Relaxed structures from a DFT study of the asymmetric 61.9° grain boundary (1 -5 5)/(-7 -1 1) (Σ17) in CsCl-type IrAl

They can include metastable forms and reference structures, such as a clean host or a free molecule. Learned potentials proposed many of the starting structures, and made any amorphous part.

A form of the boundary (146 Al and 146 Ir atoms), relaxed in r2SCAN:
292
Lattice="8.4672 0 0.0021 2.1168 15.1169 0.0044 -0.0784 -5.6681 31.6262" pbc="T T T"
Ir 6.348 0.002 0.001
Al 4.231 1.508 0.232
Al 8.472 1.496 0.227
Ir 2.106 2.999 0.446
Ir 6.362 2.991 0.441
Al 4.234 4.477 0.637
Al 8.469 4.474 0.639
Ir 2.119 5.936 0.837
Ir 6.35 5.939 0.813
Al 4.235 7.399 1.071
Al 8.464 7.406 1.06
Ir 2.109 8.868 1.273
Ir 6.353 8.87 1.281
Al 4.231 10.326 1.48
Al 8.464 10.328 1.472
Ir 2.117 11.819 1.641
Ir 6.346 11.817 1.636
Al 4.229 13.316 1.834
Al 8.468 13.315 1.824
Ir 4.231 -0.288 2.034
Ir 8.467 -0.276 2.041
Al 2.118 1.237 2.318
Al 6.351 1.242 2.321
Ir 4.225 2.708 2.513
Ir 8.479 2.705 2.554
Al 6.347 4.165 2.785
Al 2.128 4.219 2.907
Ir 4.222 5.612 2.916
Ir 8.486 5.618 2.903
Al 2.115 7.036 3.236
Al 6.349 7.054 3.193
Ir 4.221 8.559 3.37
Ir 8.469 8.562 3.369
Al 2.11 10.036 3.613
Al 6.345 10.005 3.655
Ir 4.23 11.524 3.728
Ir 8.46 11.534 3.721
Al 2.113 13.02 3.866
Al 6.346 13.009 3.86
Ir 2.103 -0.594 4.023
Ir 6.358 -0.585 4.021
Al 4.243 0.936 4.344
Al 8.462 1.008 4.46
Ir 2.128 2.409 4.682
Ir 6.352 2.393 4.688
Al 8.558 3.888 5.006
Ir 6.355 5.211 5.024
Al 4.146 3.904 5.135
Al 4.17 6.635 5.221
Al 8.521 6.636 5.216
Ir 6.34 8.16 5.427
Ir 2.105 8.301 5.44
Al 4.285 9.789 5.822
Al 8.394 9.794 5.801
Ir 2.106 11.315 5.791
Ir 6.342 11.336 5.813
Ir 4.225 -0.931 5.988
Ir 8.464 -0.866 6.011
Al 4.212 12.822 6.002
Al 8.477 12.824 5.995
Al 2.194 0.443 6.371
Al 6.258 0.434 6.357
Ir 4.241 1.906 6.758
Ir 2.1 5.692 6.773
Al 2.098 3.226 7.444
Al 6.349 3.251 7.405
Ir 4.134 7.736 7.401
Ir 8.5 7.755 7.395
Al 8.437 1.036 7.607
Al 2.087 9.652 7.62
Ir 6.311 9.581 7.836
Al 4.207 5.209 8.091
Al 8.422 5.255 8.054
Ir 4.102 11.532 8.074
Ir 8.512 11.531 8.067
Ir 4.185 -1.287 8.544
Al 6.318 7.176 8.482
Ir 8.425 -1.352 8.587
Al 2.08 7.221 8.729
Ir 2.135 0.85 8.846
Ir 6.245 0.846 8.839
Ir 8.414 2.933 9.145
Al 4.259 9.354 9.247
Al 8.371 9.358 9.25
Ir 4.205 2.876 9.299
Al 6.31 11.492 9.435
Ir 6.313 4.915 9.589
Al 2.076 11.473 9.574
Ir 2.074 4.879 9.685
Al 2.09 -1.623 9.822
Al 6.29 -1.619 9.815
Ir 4.207 6.954 10.186
Ir 8.424 6.959 10.186
Al 4.195 0.454 10.31
Al 8.427 0.469 10.285
Ir 2.083 9.05 10.604
Al 2.075 2.539 10.686
Al 6.322 2.554 10.681
Ir 6.314 9.028 10.678
Ir 4.199 11.128 11.048
Ir 8.427 11.131 11.047
Al 4.211 4.587 11.126
Al 8.416 4.59 11.124
Ir 4.196 -1.925 11.445
Ir 8.429 -1.909 11.462
Al 2.081 6.646 11.586
Al 6.315 6.636 11.576
Ir 2.077 0.165 11.812
Ir 6.315 0.167 11.807
Al 4.192 8.73 12.063
Al 8.438 8.732 12.063
Ir 4.2 2.238 12.233
Ir 8.43 2.238 12.205
Al 2.08 10.83 12.468
Al 6.314 10.825 12.465
Ir 2.076 4.292 12.644
Ir 6.319 4.292 12.656
Al 2.082 -2.202 12.867
Al 6.312 -2.199 12.866
Ir 4.198 6.352 13.088
Ir 8.432 6.354 13.095
Al 4.197 -0.14 13.261
Al 8.43 -0.133 13.269
Ir 2.081 8.428 13.538
Ir 6.315 8.427 13.544
Al 2.082 1.924 13.673
Al 6.313 1.924 13.676
Ir 4.196 10.512 13.949
Ir 8.434 10.513 13.948
Al 4.198 3.991 14.113
Al 8.432 3.99 14.112
Ir 4.198 -2.525 14.36
Ir 8.431 -2.522 14.363
Al 2.082 6.059 14.548
Al 6.315 6.06 14.553
Ir 2.08 -0.444 14.76
Ir 6.315 -0.443 14.76
Al 4.2 8.129 14.986
Al 8.431 8.129 14.988
Ir 4.198 1.626 15.167
Ir 8.431 1.629 15.162
Al 2.081 10.209 15.404
Al 6.315 10.208 15.404
Ir 2.079 3.696 15.594
Ir 6.317 3.694 15.605
Al 2.081 -2.83 15.814
Al 6.315 -2.829 15.809
Ir 4.196 5.763 16.023
Ir 8.434 5.761 16.034
Al 4.198 -0.751 16.224
Al 8.432 -0.752 16.224
Ir 2.082 7.828 16.465
Ir 6.315 7.831 16.461
Al 2.083 1.328 16.64
Al 6.314 1.328 16.642
Ir 4.198 9.9 16.868
Ir 8.433 9.901 16.867
Al 4.199 3.397 17.075
Al 8.432 3.398 17.08
Ir 2.082 11.979 17.265
Ir 6.316 11.982 17.267
Al 2.081 5.467 17.515
Al 6.316 5.466 17.515
Ir 2.08 -1.056 17.679
Ir 6.318 -1.055 17.679
Al 4.2 7.533 17.952
Al 8.431 7.533 17.954
Ir 4.199 1.03 18.084
Ir 8.432 1.029 18.09
Al 2.084 9.59 18.358
Al 6.316 9.597 18.367
Ir 2.082 3.103 18.533
Ir 6.316 3.105 18.54
Al 4.202 11.656 18.762
Al 8.432 11.659 18.761
Ir 4.194 5.165 18.972
Ir 8.437 5.164 18.984
Al 4.2 -1.368 19.163
Al 8.433 -1.373 19.159
Ir 2.084 7.219 19.423
Ir 6.314 7.219 19.395
Al 2.076 0.725 19.565
Al 6.321 0.727 19.565
Ir 4.198 9.29 19.82
Ir 8.436 9.292 19.816
Al 8.432 2.811 20.042
Al 4.199 2.821 20.052
Ir 2.084 11.366 20.165
Ir 6.318 11.382 20.183
Al 2.097 4.867 20.503
Al 6.303 4.87 20.501
Ir 2.086 -1.674 20.581
Ir 6.315 -1.671 20.58
Ir 4.199 0.429 20.95
Al 4.191 6.903 20.947
Al 8.439 6.918 20.942
Ir 8.431 0.407 21.024
Al 2.087 8.988 21.343
Al 6.318 9.003 21.317
Ir 2.089 2.498 21.442
Ir 6.307 2.503 21.442
Al 4.224 11.076 21.813
Al 8.424 11.08 21.805
Ir 8.44 4.578 21.943
Ir 4.201 4.542 22.038
Al 8.437 -2.016 22.054
Al 4.203 -2.035 22.193
Ir 6.308 6.581 22.329
Al 2.142 0.099 22.378
Al 6.254 0.103 22.38
Ir 2.1 6.524 22.483
Ir 4.268 8.611 22.789
Ir 8.379 8.607 22.782
Al 8.433 2.236 22.899
Ir 2.088 10.809 23.04
Al 4.196 2.281 23.146
Ir 6.329 10.744 23.083
Al 6.306 4.248 23.537
Ir 2.001 -2.074 23.56
Ir 6.411 -2.075 23.553
Al 2.091 4.202 23.574
Ir 4.202 -0.124 23.791
Al 8.427 -0.195 24.008
Al 2.076 8.421 24.02
Ir 2.014 1.702 24.233
Ir 6.379 1.721 24.226
Al 4.165 6.206 24.223
Al 8.415 6.231 24.184
Ir 8.414 3.764 24.855
Ir 6.272 7.551 24.87
Al 4.255 9.023 25.271
Al 8.32 9.014 25.257
Al 2.036 -3.367 25.633
Al 6.301 -3.365 25.626
Ir 2.05 10.323 25.616
Ir 6.288 10.388 25.639
Ir 4.171 -1.879 25.815
Ir 8.407 -1.858 25.836
Al 2.119 -0.337 25.827
Al 6.229 -0.332 25.806
Ir 8.408 1.156 26.188
Ir 4.174 1.297 26.2
Al 1.992 2.821 26.412
Al 6.343 2.822 26.407
Al 6.368 5.553 26.493
Ir 4.159 4.246 26.604
Al 1.955 5.569 26.621
Ir 8.386 7.048 26.946
Ir 4.162 7.064 26.94
Al 2.052 8.449 27.168
Al 6.271 8.521 27.284
Ir 4.156 10.042 27.607
Ir 8.41 10.051 27.605
Al 4.168 -3.552 27.768
Al 8.4 -3.563 27.762
Ir 2.053 -2.077 27.907
Ir 6.284 -2.067 27.899
Al 8.404 -0.579 28.014
Al 4.168 -0.548 27.973
Ir 2.045 0.895 28.258
Ir 6.293 0.898 28.257
Al 4.164 2.403 28.435
Al 8.399 2.421 28.392
Ir 2.028 3.839 28.725
Ir 6.292 3.845 28.711
Al 8.386 5.238 28.72
Al 4.166 5.292 28.843
Ir 6.288 6.749 29.115
Ir 2.035 6.752 29.074
Al 4.162 8.215 29.307
Al 8.396 8.22 29.309
Ir 2.047 9.733 29.587
Ir 6.282 9.745 29.594
Al 2.046 -3.858 29.804
Al 6.285 -3.859 29.794
Ir 4.168 -2.36 29.991
Ir 8.397 -2.362 29.987
Al 6.282 -0.869 30.147
Al 2.049 -0.871 30.155
Ir 4.161 0.587 30.347
Ir 8.404 0.589 30.355
Al 2.05 2.051 30.568
Al 6.278 2.058 30.557
Ir 4.163 3.518 30.815
Ir 8.395 3.521 30.791
Al 2.044 4.983 30.989
Al 6.28 4.98 30.991
Ir 4.151 6.466 31.187
Ir 8.408 6.458 31.182
Al 6.283 7.949 31.396
Al 2.042 7.961 31.4
Ir 2.049 -5.662 31.623

A form of the boundary (150 Al and 150 Ir atoms), relaxed in r2SCAN:
300
Lattice="8.4672 0 0.0007 2.1168 15.1169 0.0038 -2.0809 4.8652 32.4896" pbc="T T T"
Al 0 0 0
Al 4.234 0 0
Ir 2.112 1.481 0.2
Ir 6.354 1.481 0.205
Al 8.465 2.946 0.427
Al 4.236 2.959 0.438
Ir 2.116 4.427 0.639
Ir 6.35 4.429 0.635
Al 4.236 5.906 0.846
Al 8.465 5.903 0.834
Ir 2.127 7.4 1.03
Ir 6.34 7.399 1.033
Al 8.465 8.898 1.243
Al 4.236 8.896 1.265
Ir 2.115 10.387 1.443
Ir 6.352 10.389 1.442
Al 4.228 11.868 1.695
Al 8.471 11.88 1.684
Ir 6.34 13.345 1.883
Ir 2.127 13.356 1.894
Al 4.228 14.826 2.099
Al 8.47 14.83 2.096
Ir -0.002 1.181 2.301
Ir 4.231 1.179 2.276
Al 2.119 2.657 2.555
Al 6.347 2.654 2.559
Ir 4.234 4.131 2.745
Ir 8.467 4.124 2.734
Al 2.115 5.588 2.954
Al 6.352 5.589 2.952
Ir 4.231 7.074 3.127
Ir 8.47 7.091 3.076
Al 2.123 8.567 3.311
Al 6.344 8.569 3.309
Ir 4.232 10.091 3.509
Ir 8.468 10.094 3.492
Al 2.116 11.616 3.784
Al 6.347 11.619 3.786
Ir 4.22 13.08 4.008
Ir 8.476 13.078 3.966
Al 6.353 14.527 4.224
Ir 2.094 0.866 4.364
Ir 6.364 0.861 4.374
Al 2.104 14.594 4.374
Al -0.001 2.297 4.73
Al 4.233 2.313 4.657
Ir 2.121 3.816 4.837
Ir 6.348 3.819 4.838
Al 8.466 5.285 5.075
Al 4.236 5.277 5.229
Ir 2.124 6.755 5.204
Ir 6.344 6.765 5.199
Al 8.469 8.274 5.317
Al 4.234 8.17 5.419
Ir 2.136 9.789 5.479
Ir 6.334 9.796 5.479
Al 8.455 11.324 5.805
Al 4.237 11.407 5.903
Ir 2.104 12.792 6.147
Ir 6.35 12.765 6.145
Ir 6.343 15.562 6.44
Al 4.136 14.267 6.483
Al 8.548 14.278 6.599
Al 2.054 1.89 6.682
Al 6.409 1.892 6.684
Ir 4.237 3.368 6.915
Ir 0.004 3.566 6.902
Ir 8.466 6.581 7.246
Al 2.196 5.124 7.365
Al 6.282 5.113 7.362
Al 2.038 8.112 7.394
Al 6.438 8.115 7.388
Ir 4.233 9.532 7.449
Ir 8.473 9.493 7.454
Al 6.428 10.832 7.842
Al 2.047 10.839 7.854
Ir 8.46 12.297 8.228
Ir 2.121 16.114 8.239
Al 4.246 7.208 8.372
Ir 2.107 3.04 8.826
Ir 6.401 3.029 8.831
Al 2.118 13.653 8.935
Al 6.357 13.654 8.918
Al 4.252 11.462 9.082
Ir 4.254 4.928 9.182
Ir 0.017 4.947 9.361
Al 4.266 15.697 9.526
Ir 2.088 6.977 9.578
Ir 6.417 6.978 9.576
Al 8.481 15.67 9.574
Al 4.253 2.476 9.928
Ir 8.485 9.097 10.031
Ir 4.25 9.097 10.112
Al 0.022 2.595 10.176
Ir 2.085 11.29 10.323
Ir 6.433 11.279 10.32
Ir 4.268 13.379 10.615
Al 2.145 4.712 10.662
Al 6.357 4.711 10.66
Ir 8.481 13.324 10.756
Al 4.252 6.732 11.034
Al 0.018 6.798 11.044
Ir 2.145 15.342 11.141
Ir 6.372 15.351 11.065
Al 6.394 8.849 11.344
Al 2.109 8.851 11.344
Ir 2.158 2.295 11.647
Ir 6.349 2.293 11.649
Al 8.49 10.888 11.77
Al 4.254 10.95 11.789
Ir 4.253 4.374 12.11
Ir 0.018 4.371 12.158
Al 2.141 12.997 12.155
Al 6.364 13 12.155
Ir 2.133 6.464 12.547
Ir 6.371 6.463 12.551
Al 4.264 15.048 12.59
Al 8.479 15.044 12.591
Ir 4.252 8.53 12.942
Al 4.254 1.977 13.044
Ir 8.486 8.53 12.96
Al 0.02 1.986 13.051
Ir 2.136 10.615 13.296
Ir 6.37 10.615 13.292
Al 2.138 4.069 13.535
Al 6.367 4.067 13.537
Ir 4.253 12.689 13.681
Ir 8.485 12.686 13.69
Al 0.019 6.156 13.978
Al 4.252 6.153 13.962
Ir 2.141 14.748 14.099
Ir 6.365 14.744 14.107
Al 2.14 8.242 14.37
Al 6.365 8.243 14.37
Ir 4.257 16.812 14.557
Ir 8.484 16.809 14.552
Al 4.253 10.306 14.754
Al 8.486 10.312 14.758
Ir 0.019 3.771 15.026
Ir 4.252 3.77 15.014
Al 2.134 12.372 15.148
Al 6.372 12.372 15.15
Ir 2.139 5.85 15.45
Ir 6.366 5.848 15.459
Al 4.253 14.445 15.576
Al 8.487 14.441 15.569
Ir 0.019 7.922 15.866
Ir 4.253 7.921 15.863
Al 2.136 16.519 16.015
Al 6.371 16.516 16.017
Ir 2.139 9.994 16.245
Ir 6.367 9.996 16.243
Al 2.135 3.474 16.472
Al 6.37 3.471 16.474
Ir 4.253 12.069 16.626
Ir 8.487 12.068 16.622
Al 0.019 5.549 16.919
Al 4.253 5.545 16.913
Ir 2.139 14.142 17.03
Ir 6.367 14.14 17.038
Al 2.134 7.618 17.338
Al 6.372 7.618 17.34
Ir 4.253 16.22 17.475
Ir 8.486 16.219 17.463
Al 0.02 9.678 17.731
Al 4.253 9.684 17.735
Ir 0.022 3.181 17.936
Ir 4.249 3.178 17.932
Al 2.14 11.747 18.118
Al 6.366 11.748 18.119
Ir 2.141 5.246 18.381
Ir 6.365 5.242 18.39
Al 4.254 13.837 18.526
Al 8.487 13.834 18.51
Ir 0.021 7.304 18.798
Ir 4.253 7.301 18.808
Al 2.139 15.923 18.952
Al 6.368 15.921 18.954
Ir 2.136 9.375 19.196
Ir 6.37 9.375 19.193
Al 4.252 18.013 19.444
Al 8.486 18.004 19.437
Ir 0.02 11.46 19.529
Ir 4.253 11.46 19.547
Al 0.027 4.946 19.898
Al 4.242 4.942 19.899
Ir 2.135 13.527 19.937
Ir 6.373 13.526 19.941
Al 2.141 6.99 20.334
Al 6.364 6.993 20.334
Ir 8.488 15.619 20.331
Ir 4.253 15.616 20.379
Al 4.252 9.04 20.7
Al 0.016 9.102 20.719
Ir 2.157 17.697 20.84
Ir 6.348 17.695 20.842
Al 2.111 11.141 21.145
Al 6.397 11.139 21.144
Ir 6.361 4.648 21.347
Ir 2.134 4.639 21.423
Al 8.488 13.192 21.445
Al 4.253 13.258 21.454
Ir 0.025 6.666 21.733
Al 2.149 15.279 21.829
Al 6.361 15.278 21.827
Ir 4.238 6.611 21.874
Ir 2.073 8.711 22.168
Ir 6.421 8.7 22.165
Al 8.484 17.394 22.313
Ir 4.255 10.893 22.377
Ir 0.02 10.893 22.457
Al 4.253 17.514 22.561
Al 0.025 4.32 22.915
Ir 2.089 13.012 22.912
Ir 6.418 13.013 22.911
Al 4.24 4.293 22.963
Ir 8.489 15.043 23.128
Ir 4.252 15.061 23.306
Al 4.254 8.528 23.407
Al 2.149 6.336 23.57
Al 6.388 6.337 23.553
Ir 6.399 16.95 23.662
Ir 2.105 16.961 23.657
Al 4.26 12.782 24.117
Ir 6.385 3.876 24.249
Ir 0.046 7.693 24.26
Al 2.078 9.158 24.646
Al 6.459 9.151 24.635
Ir 0.033 10.497 25.035
Ir 4.272 10.458 25.039
Al 2.068 11.875 25.101
Al 6.468 11.878 25.095
Al 2.224 14.877 25.127
Al 6.31 14.866 25.124
Ir 0.04 13.409 25.243
Ir 8.502 16.424 25.587
Ir 4.269 16.622 25.573
Al 2.096 18.098 25.804
Al 6.452 18.1 25.806
Al -0.042 5.712 25.89
Ir 2.163 4.428 26.049
Al 4.369 5.723 26.005
Ir 2.156 7.225 26.344
Ir 6.402 7.198 26.342
Al 4.268 8.583 26.585
Al 0.051 8.665 26.683
Ir 2.172 10.193 27.009
Ir 6.37 10.201 27.01
Al 4.272 11.82 27.069
Al 0.037 11.716 27.172
Ir 2.162 13.225 27.29
Ir 6.382 13.235 27.285
Al 4.27 14.713 27.259
Al 0.039 14.705 27.414
Ir 2.158 16.171 27.65
Ir 6.385 16.174 27.651
Al 4.272 17.677 27.832
Al 8.507 17.693 27.758
Al 6.401 5.396 28.114
Ir 2.142 19.129 28.115
Ir 6.412 19.124 28.125
Al 2.152 5.463 28.264
Ir 0.03 6.912 28.523
Ir 4.286 6.91 28.48
Al 2.159 8.371 28.703
Al 6.39 8.374 28.705
Ir 0.037 9.896 28.997
Ir 4.274 9.899 28.98
Al 2.162 11.421 29.179
Al 6.383 11.423 29.178
Ir 0.036 12.899 29.413
Ir 4.275 12.916 29.361
Al 2.154 14.401 29.536
Al 6.39 14.402 29.534
Ir 4.272 15.859 29.743
Ir 0.039 15.866 29.754
Al 2.159 17.336 29.929
Al 6.387 17.333 29.934
Ir 4.275 18.811 30.212
Ir 8.507 18.809 30.187
Al 0.035 5.16 30.393
Al 4.277 5.164 30.39
Ir 2.166 6.645 30.605
Ir 6.379 6.634 30.594
Al 0.035 8.11 30.805
Al 4.277 8.122 30.793
Ir 2.154 9.601 31.047
Ir 6.391 9.602 31.046
Al 0.041 11.092 31.245
Al 4.27 11.094 31.224
Ir 2.166 12.591 31.455
Ir 6.379 12.59 31.458
Al 4.27 14.084 31.643
Al 0.041 14.087 31.655
Ir 6.389 15.563 31.849
Ir 2.155 15.561 31.854
Al 0.041 17.044 32.062
Al 4.27 17.031 32.051
Ir 2.152 18.509 32.284
Ir 6.394 18.509 32.289
